Relaxed structures from a DFT study of these cases:
- MoCl5 adsorbed on a full inhibitor layer of HCOOH (bound by HCOOH + NH2* → CHO2* + NH3; 4.3 per nm²) on amorphous Si3N4 with 4.3 NH2 and 4.3 NH per nm²
- the reaction N-H* + MoCl5 → N-MoCl4* + HCl at a full inhibitor layer of HCOOH (bound by HCOOH + NH2* → CHO2* + NH3; 4.3 per nm²) on amorphous Si3N4 with 4.3 NH2 and 4.3 NH per nm²
- the reaction [CHO2]* + MoCl5 → Cl* + [CHO2]MoCl4 at a full inhibitor layer of HCOOH (bound by HCOOH + NH2* → CHO2* + NH3; 4.3 per nm²) on amorphous Si3N4 with 4.3 NH2 and 4.3 NH per nm²
- MoCl5 adsorbed on a full inhibitor layer of HCOOH (bound by HCOOH + NH2* → CHO2* + NH3; 4.3 per nm²), less one molecule per cell, on amorphous Si3N4 with 4.3 NH2 and 4.3 NH per nm²
- the reaction N-H* + MoCl5 → N-MoCl4* + HCl at a full inhibitor layer of HCOOH (bound by HCOOH + NH2* → CHO2* + NH3; 4.3 per nm²), less one molecule per cell, on amorphous Si3N4 with 4.3 NH2 and 4.3 NH per nm²
- the reaction [CHO2]* + MoCl5 → Cl* + [CHO2]MoCl4 at a full inhibitor layer of HCOOH (bound by HCOOH + NH2* → CHO2* + NH3; 4.3 per nm²), less one molecule per cell, on amorphous Si3N4 with 4.3 NH2 and 4.3 NH per nm²

They can include metastable forms and reference structures, such as a clean host or a free molecule. Learned potentials proposed many of the starting structures, and made any amorphous part.

A slab (C5Cl5H23MoN41O10Si31, net moment 1 μB), relaxed in r2SCAN+rVV10 with the first 39 atoms held:
116
Lattice="10.7284 0 0 0.5929 10.8538 0 0 0 27.5" pbc="T T F"
H 2.188 4.547 6
H 5.754 2.33 6.18
H 10.494 4.261 6.169
H 3.997 7.335 6.398
H 6.981 8.052 6.417
H 3.483 2.948 6.589
H 6.258 10.457 6.727
H 5.228 4.859 6.786
Si 1.007 4.577 6.898
H 1.956 8.568 7.009
H 10.335 1.802 7.178
N 3.734 6.919 7.282
Si 5.192 1.868 7.478
N 3.711 2.662 7.536
N 8.811 6.255 7.483
H 2.967 10.382 7.474
N 5.474 0.144 7.553
H 8.732 0.884 7.605
H 11.187 8.916 7.608
N 0.959 6.191 7.706
Si 7.428 7.49 7.714
N 8.138 0.096 7.828
Si 4.791 5.75 7.882
Si 2.231 7.385 7.867
N 10.335 8.554 8.019
N 1.193 3.546 8.275
Si 10.277 6.88 8.401
N 3.258 10.443 8.433
Si 10.619 2.415 8.501
N 6.178 6.616 8.522
Si 6.697 0.455 8.707
N 6.376 2.136 8.839
Si 2.889 3.427 8.774
Si 9.291 9.658 8.783
Si 8.696 4.95 8.914
N 7.897 8.588 8.904
N 9.094 3.269 8.985
N 3.942 4.813 9.137
N 2.371 7.853 9.543
Si 2.27 0.799 9.616
N 0.549 1.15 9.579
Si 3.482 9.266 9.64
Si 7.491 3.033 9.829
N 9.795 5.966 9.79
N 7.268 4.74 9.882
N 3.102 2.265 9.986
N 4.979 8.644 10.032
Si 6.64 8.916 10.04
Si 6.419 6.2 10.217
N 7.114 10.529 10.337
N 9.661 10.528 10.305
Si 3.93 5.098 10.825
N 3.421 10.567 10.808
Si 10.542 0.247 10.91
Si 1.948 7.091 11.11
N 7.043 7.582 11.086
N 5.002 6.297 11.24
N 2.301 5.35 11.291
N 7.768 2.466 11.455
Si 10.005 5.757 11.454
Si 8.442 10.325 11.496
Si 3.676 2.451 11.606
N 4.65 3.807 11.644
Si 4.692 7.951 11.644
N 0.972 9.662 11.63
N 10.483 4.101 11.796
N 11.099 7.045 11.774
N 4.751 1.257 12.176
N 3.025 7.992 12.156
N 10.481 1.351 12.292
Si 9.415 2.741 12.261
Si 1.409 4.211 12.261
N 8.959 8.853 12.331
Si 4.374 10.705 12.265
Si 6.453 1.715 12.506
N 2.202 2.703 12.504
N 8.674 5.992 12.5
Si 7.932 7.507 12.511
Si 10.631 8.57 12.464
H 5 4.087 12.556
N 5.276 9.279 12.618
N 7.42 0.378 12.879
Si 2.133 9.358 12.903
Si 1.298 1.4 13.205
N 2.934 10.848 13.31
H 8.705 5.442 13.353
H 5.422 9.118 13.611
H 7.826 10.677 13.704
O 6.24 2.723 13.84
O 9.022 3.18 13.809
O 1.302 4.849 13.854
H 2.969 6.043 13.852
O 7.034 7.601 13.932
N 0.837 8.822 13.897
C 2.191 5.567 14.46
O 0.817 1.84 14.742
H 8.989 1.397 14.829
H 0.843 8.293 14.755
C 5.806 2.131 14.986
C 8.864 2.479 14.958
O 5.695 0.941 15.112
C 7.703 7.609 15.103
O 8.9 7.529 15.185
Cl 5.066 5.485 15.439
O 2.857 2.488 15.463
Cl 3.828 8.457 15.575
C 1.687 2.323 15.66
O 2.141 5.719 15.679
H 5.587 2.873 15.758
O 8.599 3.022 15.987
H 7.017 7.709 15.954
H 1.166 2.552 16.599
Mo 3.688 6.543 16.988
Cl 1.877 7.481 17.953
Cl 3.498 4.637 18.235
Cl 5.379 7.32 18.256

A slab (C5Cl5H23MoN41O10Si31, net moment 1 μB), relaxed in r2SCAN+rVV10 with the first 39 atoms held:
116
Lattice="10.7284 0 0 0.5929 10.8538 0 0 0 27.5" pbc="T T F"
H 2.188 4.547 6
H 5.754 2.33 6.18
H 10.494 4.261 6.169
H 3.997 7.335 6.398
H 6.981 8.052 6.417
H 3.483 2.948 6.589
H 6.258 10.457 6.727
H 5.228 4.859 6.786
Si 1.007 4.577 6.898
H 1.956 8.568 7.009
H 10.335 1.802 7.178
N 3.734 6.919 7.282
Si 5.192 1.868 7.478
N 3.711 2.662 7.536
N 8.811 6.255 7.483
H 2.967 10.382 7.474
N 5.474 0.144 7.553
H 8.732 0.884 7.605
H 11.187 8.916 7.608
N 0.959 6.191 7.706
Si 7.428 7.49 7.714
N 8.138 0.096 7.828
Si 4.791 5.75 7.882
Si 2.231 7.385 7.867
N 10.335 8.554 8.019
N 1.193 3.546 8.275
Si 10.277 6.88 8.401
N 3.258 10.443 8.433
Si 10.619 2.415 8.501
N 6.178 6.616 8.522
Si 6.697 0.455 8.707
N 6.376 2.136 8.839
Si 2.889 3.427 8.774
Si 9.291 9.658 8.783
Si 8.696 4.95 8.914
N 7.897 8.588 8.904
N 9.094 3.269 8.985
N 3.942 4.813 9.137
N 2.371 7.853 9.543
Si 2.265 0.799 9.612
N 0.543 1.14 9.558
Si 3.476 9.264 9.64
Si 7.492 3.037 9.831
N 9.808 5.946 9.791
N 7.267 4.742 9.879
N 3.089 2.264 9.99
N 4.976 8.651 10.039
Si 6.634 8.921 10.031
Si 6.41 6.196 10.211
N 7.105 10.532 10.341
N 9.644 10.524 10.31
Si 3.92 5.094 10.829
N 3.415 10.568 10.809
Si 10.531 0.254 10.89
Si 1.952 7.076 11.109
N 7.041 7.583 11.068
N 4.998 6.297 11.229
N 2.284 5.34 11.274
N 7.776 2.486 11.463
Si 10.021 5.756 11.462
Si 8.426 10.332 11.509
Si 3.668 2.457 11.61
N 4.655 3.803 11.633
Si 4.683 7.943 11.642
N 0.962 9.671 11.603
N 11.096 7.06 11.752
N 10.493 4.119 11.901
N 3.022 7.998 12.148
N 4.75 1.263 12.183
N 10.495 1.358 12.256
Si 9.423 2.74 12.27
Si 1.447 4.239 12.348
Si 4.377 10.709 12.258
Si 10.632 8.576 12.445
N 8.948 8.863 12.363
Si 6.45 1.738 12.509
N 2.214 2.702 12.542
N 8.691 6.012 12.498
Si 7.941 7.502 12.468
H 4.891 4.116 12.574
N 5.27 9.272 12.626
N 7.383 0.379 12.878
Si 2.127 9.367 12.856
Si 1.29 1.393 13.197
N 2.937 10.839 13.312
H 8.739 5.509 13.392
H 5.409 9.142 13.621
O 6.229 2.796 13.807
H 7.965 10.768 13.774
O 8.988 2.793 13.877
O 1.393 4.92 13.899
O 6.956 7.444 13.876
N 0.854 8.818 13.869
O 3.618 5.214 14.154
C 2.49 5.276 14.575
O 0.753 1.757 14.74
H 0.876 8.261 14.712
C 5.713 2.288 14.949
C 8.832 3.543 14.947
O 8.752 4.746 14.975
C 7.361 7.594 15.1
O 5.613 1.113 15.173
O 8.5 7.953 15.39
H 5.41 3.089 15.634
H 2.227 5.648 15.575
O 2.704 2.446 15.654
C 1.547 2.147 15.752
H 8.767 2.923 15.852
H 6.597 7.391 15.855
Cl 9.775 10.429 16.126
H 0.979 2.168 16.693
Cl 0.462 7.569 16.994
Mo 9.147 8.648 17.412
Cl 7.004 9.508 17.648
Cl 8.317 6.607 18.029
Cl 9.837 9.463 19.38

A slab (C5H23N41O10Si31), relaxed in r2SCAN+rVV10 with the first 39 atoms held:
110
Lattice="10.7284 0 0 0.5929 10.8538 0 0 0 25" pbc="T T F"
H 2.188 4.547 6
H 5.754 2.33 6.18
H 10.494 4.261 6.169
H 3.997 7.335 6.398
H 6.981 8.052 6.418
H 3.483 2.948 6.589
H 6.258 10.457 6.727
H 5.228 4.859 6.786
Si 1.007 4.577 6.898
H 1.956 8.568 7.009
H 10.335 1.802 7.179
N 3.734 6.919 7.282
Si 5.192 1.868 7.478
N 3.711 2.662 7.536
N 8.811 6.255 7.483
H 2.967 10.382 7.474
N 5.474 0.144 7.553
H 8.732 0.884 7.606
H 11.187 8.916 7.608
N 0.959 6.191 7.706
Si 7.428 7.49 7.714
N 8.138 0.096 7.828
Si 4.791 5.75 7.882
Si 2.231 7.385 7.867
N 10.335 8.554 8.019
N 1.193 3.546 8.275
Si 10.277 6.88 8.401
N 3.258 10.443 8.433
Si 10.619 2.415 8.501
N 6.178 6.616 8.522
Si 6.697 0.455 8.707
N 6.376 2.136 8.839
Si 2.889 3.427 8.774
Si 9.291 9.658 8.783
Si 8.696 4.95 8.914
N 7.897 8.588 8.904
N 9.094 3.269 8.985
N 3.942 4.813 9.137
N 2.371 7.853 9.543
Si 2.265 0.798 9.616
N 0.544 1.146 9.574
Si 3.48 9.263 9.638
Si 7.494 3.034 9.826
N 9.795 5.961 9.788
N 7.267 4.739 9.88
N 3.093 2.263 9.987
N 4.979 8.643 10.033
Si 6.64 8.915 10.04
Si 6.42 6.198 10.216
N 7.11 10.528 10.341
N 9.653 10.527 10.31
Si 3.926 5.099 10.824
N 3.416 10.564 10.81
Si 10.535 0.253 10.908
Si 1.952 7.082 11.114
N 7.047 7.58 11.083
N 5.007 6.293 11.243
N 2.301 5.345 11.284
N 7.774 2.467 11.449
Si 10.017 5.754 11.453
Si 8.437 10.323 11.504
Si 3.67 2.454 11.606
N 4.656 3.802 11.623
Si 4.691 7.947 11.642
N 0.961 9.673 11.629
N 10.495 4.103 11.81
N 11.095 7.056 11.753
N 4.749 1.259 12.178
N 3.028 7.996 12.156
N 10.487 1.356 12.289
Si 9.426 2.749 12.259
Si 1.421 4.235 12.319
Si 4.372 10.707 12.263
N 8.953 8.855 12.355
Si 6.452 1.726 12.492
N 2.216 2.711 12.528
H 5.03 4.077 12.524
N 8.683 5.989 12.501
Si 7.933 7.498 12.509
Si 10.633 8.567 12.467
N 5.274 9.28 12.616
N 7.411 0.387 12.884
Si 2.124 9.361 12.881
Si 1.303 1.405 13.205
N 2.936 10.843 13.317
H 8.743 5.455 13.361
H 5.513 9.148 13.59
H 7.836 10.695 13.718
O 6.233 2.771 13.804
O 9.013 3.159 13.813
O 1.305 4.96 13.831
O 6.991 7.54 13.917
N 0.856 8.799 13.896
H 3.322 5.149 14.191
C 2.326 5.5 14.517
O 0.802 1.837 14.739
H 0.932 8.141 14.662
H 9.025 1.354 14.795
C 8.86 2.429 14.941
C 5.783 2.228 14.961
O 5.671 1.046 15.141
C 7.641 7.514 15.1
O 8.835 7.498 15.206
O 2.166 6.284 15.405
O 2.78 2.575 15.546
C 1.608 2.365 15.684
H 5.548 3.001 15.699
H 6.934 7.513 15.941
O 8.558 2.939 15.978
H 1.033 2.582 16.593

A slab (C5Cl5H23MoN41O10Si31, net moment 1 μB), relaxed in r2SCAN+rVV10 with the first 39 atoms held:
116
Lattice="10.7284 0 0 0.5929 10.8538 0 0 0 27.5" pbc="T T F"
H 2.188 4.547 6
H 5.754 2.33 6.18
H 10.494 4.261 6.169
H 3.997 7.335 6.398
H 6.981 8.052 6.417
H 3.483 2.948 6.589
H 6.258 10.457 6.727
H 5.228 4.859 6.786
Si 1.007 4.577 6.898
H 1.956 8.568 7.009
H 10.335 1.802 7.178
N 3.734 6.919 7.282
Si 5.192 1.868 7.478
N 3.711 2.662 7.536
N 8.811 6.255 7.483
H 2.967 10.382 7.474
N 5.474 0.144 7.553
H 8.732 0.884 7.605
H 11.187 8.916 7.608
N 0.959 6.191 7.706
Si 7.428 7.49 7.714
N 8.138 0.096 7.828
Si 4.791 5.75 7.882
Si 2.231 7.385 7.867
N 10.335 8.554 8.019
N 1.193 3.546 8.275
Si 10.277 6.88 8.401
N 3.258 10.443 8.433
Si 10.619 2.415 8.501
N 6.178 6.616 8.522
Si 6.697 0.455 8.707
N 6.376 2.136 8.839
Si 2.889 3.427 8.774
Si 9.291 9.658 8.783
Si 8.696 4.95 8.914
N 7.897 8.588 8.904
N 9.094 3.269 8.985
N 3.942 4.813 9.137
N 2.371 7.853 9.543
Si 2.266 0.795 9.617
N 0.543 1.145 9.567
Si 3.484 9.261 9.635
Si 7.493 3.034 9.83
N 9.797 5.962 9.797
N 7.271 4.741 9.885
N 3.101 2.251 9.978
N 4.977 8.643 10.038
Si 6.639 8.912 10.04
Si 6.415 6.197 10.216
N 7.099 10.529 10.34
N 9.639 10.527 10.315
Si 3.929 5.084 10.829
N 3.407 10.556 10.819
Si 10.515 0.279 10.891
Si 1.963 7.052 11.094
N 7.039 7.581 11.086
N 4.999 6.291 11.235
N 2.289 5.33 11.256
N 7.782 2.463 11.447
Si 10.014 5.744 11.47
Si 8.413 10.342 11.51
Si 3.677 2.448 11.599
N 4.672 3.787 11.609
Si 4.7 7.938 11.649
N 0.948 9.678 11.596
N 11.107 7.055 11.748
N 10.506 4.108 11.837
N 3.015 7.985 12.14
N 4.749 1.259 12.202
N 10.477 1.349 12.28
Si 9.423 2.751 12.281
Si 1.445 4.224 12.325
N 8.934 8.853 12.343
Si 4.379 10.708 12.274
Si 10.598 8.567 12.355
Si 6.454 1.748 12.503
N 2.212 2.682 12.503
N 8.718 6.024 12.542
Si 7.9 7.491 12.535
H 4.913 4.094 12.551
N 5.253 9.273 12.631
Si 2.157 9.368 12.791
N 7.391 0.391 12.894
Si 1.292 1.401 13.195
H 8.579 5.401 13.335
N 2.913 10.829 13.312
H 5.499 9.135 13.606
O 6.264 2.864 13.747
H 7.871 10.712 13.749
O 9.032 3.147 13.831
O 1.427 4.857 13.883
O 6.977 7.613 13.911
N 0.844 8.767 13.858
O 3.669 5.01 14.079
C 2.568 5.043 14.57
O 0.76 1.805 14.715
H 8.909 1.35 14.837
O 7.103 5.577 14.898
C 6.758 6.72 14.918
C 5.863 2.439 14.952
C 8.918 2.437 14.989
O 5.778 1.264 15.221
O 2.751 2.352 15.624
H 5.649 3.269 15.63
H 2.366 5.23 15.626
C 1.566 2.21 15.725
H 6.213 7.212 15.733
Mo 0.672 8.589 15.677
Cl 9.179 9.331 15.712
Cl 2.901 7.876 15.846
O 8.819 2.982 16.042
Cl 10.649 6.558 16.341
H 5.327 0.048 16.479
H 0.973 2.404 16.626
Cl 5.61 9.785 17.066
Cl 1.228 10.275 17.086

A slab (C5Cl4H22MoN41O10Si31, net moment 1 μB), relaxed in r2SCAN+rVV10 with the first 39 atoms held:
114
Lattice="10.7284 0 0 0.5929 10.8538 0 0 0 27.5" pbc="T T F"
H 2.188 4.547 6
H 5.754 2.33 6.18
H 10.494 4.261 6.169
H 3.997 7.335 6.398
H 6.981 8.052 6.417
H 3.483 2.948 6.589
H 6.258 10.457 6.727
H 5.228 4.859 6.786
Si 1.007 4.577 6.898
H 1.956 8.568 7.009
H 10.335 1.802 7.178
N 3.734 6.919 7.282
Si 5.192 1.868 7.478
N 3.711 2.662 7.536
N 8.811 6.255 7.483
H 2.967 10.382 7.474
N 5.474 0.144 7.553
H 8.732 0.884 7.605
H 11.187 8.916 7.608
N 0.959 6.191 7.706
Si 7.428 7.49 7.714
N 8.138 0.096 7.828
Si 4.791 5.75 7.882
Si 2.231 7.385 7.867
N 10.335 8.554 8.019
N 1.193 3.546 8.275
Si 10.277 6.88 8.401
N 3.258 10.443 8.433
Si 10.619 2.415 8.501
N 6.178 6.616 8.522
Si 6.697 0.455 8.707
N 6.376 2.136 8.839
Si 2.889 3.427 8.774
Si 9.291 9.658 8.783
Si 8.696 4.95 8.914
N 7.897 8.588 8.904
N 9.094 3.269 8.985
N 3.942 4.813 9.137
N 2.371 7.853 9.543
Si 2.264 0.794 9.617
N 0.541 1.144 9.567
Si 3.484 9.261 9.634
Si 7.492 3.034 9.834
N 9.798 5.963 9.796
N 7.271 4.741 9.884
N 3.098 2.252 9.978
N 4.977 8.643 10.036
Si 6.638 8.912 10.039
Si 6.416 6.197 10.215
N 7.1 10.528 10.339
N 9.639 10.522 10.317
Si 3.931 5.085 10.83
N 3.401 10.553 10.82
Si 10.513 0.281 10.894
Si 1.964 7.053 11.094
N 7.043 7.58 11.082
N 5 6.293 11.234
N 2.29 5.332 11.252
N 7.78 2.466 11.454
Si 10.016 5.742 11.468
Si 8.411 10.338 11.511
Si 3.68 2.45 11.597
N 4.674 3.789 11.611
Si 4.698 7.94 11.648
N 0.943 9.68 11.605
N 11.107 7.055 11.748
N 10.511 4.108 11.836
N 3.014 7.988 12.141
N 4.751 1.257 12.188
N 10.476 1.353 12.279
Si 9.421 2.754 12.284
Si 1.448 4.228 12.324
Si 4.379 10.712 12.272
Si 10.598 8.564 12.359
N 8.933 8.848 12.351
Si 6.453 1.745 12.517
N 2.216 2.687 12.505
N 8.718 6.018 12.538
Si 7.901 7.484 12.531
H 4.917 4.092 12.554
N 5.253 9.276 12.625
Si 2.16 9.374 12.79
N 7.392 0.384 12.893
Si 1.291 1.409 13.196
H 8.592 5.403 13.34
N 2.912 10.836 13.313
H 5.52 9.144 13.594
O 6.257 2.817 13.784
O 9.036 3.164 13.831
H 7.875 10.71 13.751
O 1.435 4.876 13.877
O 6.951 7.583 13.896
N 0.85 8.764 13.867
O 3.674 5.097 14.045
C 2.577 5.117 14.544
O 0.746 1.823 14.706
H 8.833 1.393 14.868
O 7.164 5.564 14.906
C 6.72 6.671 14.881
C 5.793 2.336 14.966
C 8.917 2.48 15.003
O 5.668 1.164 15.191
O 2.698 2.468 15.635
H 2.379 5.345 15.594
H 6.06 7.106 15.641
C 1.517 2.29 15.717
H 5.573 3.153 15.66
Mo 0.675 8.62 15.685
Cl 9.161 9.293 15.715
Cl 2.941 8.012 15.907
O 8.897 3.043 16.051
Cl 10.719 6.579 16.39
H 0.898 2.496 16.597
Cl 1.155 10.365 17.062

A slab (C5Cl5H23MoN41O10Si31, net moment 1 μB), relaxed in r2SCAN+rVV10 with the first 39 atoms held:
116
Lattice="10.7284 0 0 0.5929 10.8538 0 0 0 27.5" pbc="T T F"
H 2.188 4.547 6
H 5.754 2.33 6.18
H 10.494 4.261 6.169
H 3.997 7.335 6.398
H 6.981 8.052 6.417
H 3.483 2.948 6.589
H 6.258 10.457 6.727
H 5.228 4.859 6.786
Si 1.007 4.577 6.898
H 1.956 8.568 7.009
H 10.335 1.802 7.178
N 3.734 6.919 7.282
Si 5.192 1.868 7.478
N 3.711 2.662 7.536
N 8.811 6.255 7.483
H 2.967 10.382 7.474
N 5.474 0.144 7.553
H 8.732 0.884 7.605
H 11.187 8.916 7.608
N 0.959 6.191 7.706
Si 7.428 7.49 7.714
N 8.138 0.096 7.828
Si 4.791 5.75 7.882
Si 2.231 7.385 7.867
N 10.335 8.554 8.019
N 1.193 3.546 8.275
Si 10.277 6.88 8.401
N 3.258 10.443 8.433
Si 10.619 2.415 8.501
N 6.178 6.616 8.522
Si 6.697 0.455 8.707
N 6.376 2.136 8.839
Si 2.889 3.427 8.774
Si 9.291 9.658 8.783
Si 8.696 4.95 8.914
N 7.897 8.588 8.904
N 9.094 3.269 8.985
N 3.942 4.813 9.137
N 2.371 7.853 9.543
Si 2.272 0.803 9.613
N 0.552 1.147 9.56
Si 3.473 9.267 9.638
Si 7.491 3.036 9.831
N 9.814 5.947 9.795
N 7.268 4.743 9.881
N 3.087 2.274 10
N 4.973 8.655 10.021
Si 6.629 8.926 10.028
Si 6.409 6.201 10.216
N 7.113 10.535 10.33
N 9.66 10.541 10.296
Si 3.921 5.092 10.823
N 3.422 10.57 10.804
Si 10.55 0.247 10.891
Si 1.953 7.084 11.118
N 7.004 7.601 11.09
N 4.985 6.301 11.215
N 2.288 5.339 11.284
N 7.777 2.471 11.46
Si 10.002 5.763 11.471
Si 8.441 10.321 11.484
Si 3.679 2.463 11.618
N 4.656 3.812 11.639
Si 4.701 7.952 11.631
N 0.981 9.656 11.59
N 11.105 7.041 11.799
N 10.485 4.132 11.951
N 4.754 1.259 12.174
N 3.029 7.994 12.159
N 10.511 1.359 12.259
Si 9.417 2.72 12.279
Si 1.448 4.238 12.345
N 8.963 8.85 12.293
Si 4.377 10.707 12.256
Si 10.632 8.588 12.446
Si 6.458 1.699 12.499
H 5.011 4.136 12.54
N 8.649 6.011 12.473
Si 7.921 7.523 12.496
N 2.225 2.716 12.565
N 5.269 9.279 12.618
N 7.394 0.346 12.864
Si 2.132 9.372 12.88
Si 1.298 1.398 13.229
H 8.612 5.464 13.338
N 2.942 10.85 13.298
H 5.444 9.131 13.607
H 7.93 10.7 13.738
O 6.26 2.71 13.82
O 8.957 2.737 13.873
O 1.642 4.947 13.898
O 7.057 7.621 13.943
N 0.822 8.882 13.874
H 3.758 6.519 14.064
O 5.3 5.195 14.231
H 10.551 5.812 14.309
C 0.867 5.706 14.613
C 4.334 5.783 14.644
H 0.813 8.414 14.765
C 8.709 3.475 14.934
C 5.714 2.23 14.953
O 8.668 4.68 14.968
C 7.758 7.643 15.091
O 8.96 7.645 15.142
O 5.526 1.062 15.169
Cl 0.84 1.871 15.168
H 5.478 3.049 15.645
O 1.247 6.298 15.617
H 8.542 2.85 15.82
Cl 3.584 8.466 15.849
O 3.864 5.581 15.87
H 7.093 7.67 15.963
Mo 2.811 6.594 17.117
Cl 2.11 4.595 18.003
Cl 1.213 7.87 18.057
Cl 4.395 6.905 18.684

A molecule (CCl4HMoO2, net moment 1 μB), relaxed in r2SCAN+rVV10:
9
CCl4HMoO2
O 0.432 2.707 -0.333
C 0.232 1.867 0.491
O 0.678 0.6 0.372
H -0.288 2.028 1.448
Mo -0.035 -1.057 -0.305
Cl -2.048 -0.298 0.373
Cl 0.55 -0.696 -2.4
Cl 1.47 -2.043 1.038
Cl -0.992 -3.108 -0.683

A molecule (CCl4HMoO2, net moment 1 μB), relaxed in r2SCAN+rVV10:
9
CCl4HMoO2
O -0.711 1.216 -0.376
C 0.31 1.594 0.263
O 1.083 0.692 0.691
H 0.516 2.653 0.438
Mo -0.162 -0.831 -0.137
Cl -1.336 -0.794 1.851
Cl 1.061 -0.611 -2.084
Cl 1.206 -2.422 0.623
Cl -1.967 -1.496 -1.268

A slab (C4Cl5H24MoN42O8Si31, net moment 1 μB), relaxed in r2SCAN+rVV10 with the first 39 atoms held:
115
Lattice="10.7284 0 0 0.5929 10.8538 0 0 0 25" pbc="T T F"
H 2.188 4.547 6
H 5.754 2.33 6.18
H 10.494 4.261 6.169
H 3.997 7.335 6.398
H 6.981 8.052 6.418
H 3.483 2.948 6.589
H 6.258 10.457 6.727
H 5.228 4.859 6.786
Si 1.007 4.577 6.898
H 1.956 8.568 7.009
H 10.335 1.802 7.179
N 3.734 6.919 7.282
Si 5.192 1.868 7.478
N 3.711 2.662 7.536
N 8.811 6.255 7.483
H 2.967 10.382 7.474
N 5.474 0.144 7.553
H 8.732 0.884 7.606
H 11.187 8.916 7.608
N 0.959 6.191 7.706
Si 7.428 7.49 7.714
N 8.138 0.096 7.828
Si 4.791 5.75 7.882
Si 2.231 7.385 7.867
N 10.335 8.554 8.019
N 1.193 3.546 8.275
Si 10.277 6.88 8.401
N 3.258 10.443 8.433
Si 10.619 2.415 8.501
N 6.178 6.616 8.522
Si 6.697 0.455 8.707
N 6.376 2.136 8.839
Si 2.889 3.427 8.774
Si 9.291 9.658 8.783
Si 8.696 4.95 8.914
N 7.897 8.588 8.904
N 9.094 3.269 8.985
N 3.942 4.813 9.137
N 2.371 7.853 9.543
Si 2.265 0.795 9.613
N 0.54 1.138 9.562
Si 3.483 9.263 9.637
Si 7.495 3.034 9.837
N 9.806 5.948 9.795
N 7.271 4.741 9.884
N 3.085 2.256 9.984
N 4.977 8.64 10.03
Si 6.637 8.915 10.036
Si 6.414 6.197 10.214
N 7.098 10.529 10.336
N 9.639 10.529 10.317
Si 3.92 5.101 10.827
N 3.42 10.565 10.81
Si 10.532 0.249 10.889
Si 1.95 7.08 11.107
N 7.053 7.579 11.073
N 5.003 6.297 11.238
N 2.282 5.348 11.268
N 7.816 2.483 11.463
Si 10.018 5.758 11.468
Si 8.409 10.351 11.509
Si 3.681 2.454 11.597
N 4.656 3.796 11.573
Si 4.686 7.944 11.641
N 0.957 9.669 11.608
N 11.093 7.063 11.756
N 10.498 4.12 11.899
N 3.021 7.999 12.148
N 4.745 1.269 12.221
Si 9.449 2.731 12.23
N 10.512 1.349 12.268
Si 1.456 4.245 12.342
Si 4.385 10.71 12.263
Si 10.619 8.579 12.44
N 8.935 8.872 12.373
N 2.223 2.711 12.53
H 5.036 4.029 12.491
N 8.705 6.025 12.527
Si 7.916 7.508 12.511
Si 6.439 1.804 12.573
N 5.274 9.276 12.609
N 7.379 0.41 12.888
Si 2.128 9.365 12.851
Si 1.324 1.398 13.191
N 2.939 10.834 13.311
H 8.626 5.461 13.366
H 5.565 9.158 13.573
H 7.775 10.691 13.704
N 6.155 2.923 13.809
O 9.006 2.922 13.871
O 1.407 4.921 13.899
O 6.994 7.588 13.918
N 0.846 8.823 13.874
O 3.626 5.296 14.11
H 6.837 3.542 14.218
H 9.293 0.961 14.419
H 5.374 2.76 14.432
C 2.508 5.303 14.555
O 0.806 1.782 14.738
C 8.868 1.921 14.703
H 0.905 8.209 14.672
C 6.827 6.703 14.917
O 7.352 5.626 14.997
O 2.803 2.383 15.613
H 2.258 5.638 15.572
C 1.633 2.16 15.738
H 6.138 7.107 15.67
O 8.271 2.084 15.763
Cl 6.354 10.818 15.756
Cl 9.432 10.019 16.165
H 1.071 2.243 16.679
Mo 7.482 0.695 17.251
Cl 6.204 2.485 17.757
Cl 9.26 1.356 18.552
Cl 7.331 10.125 18.83
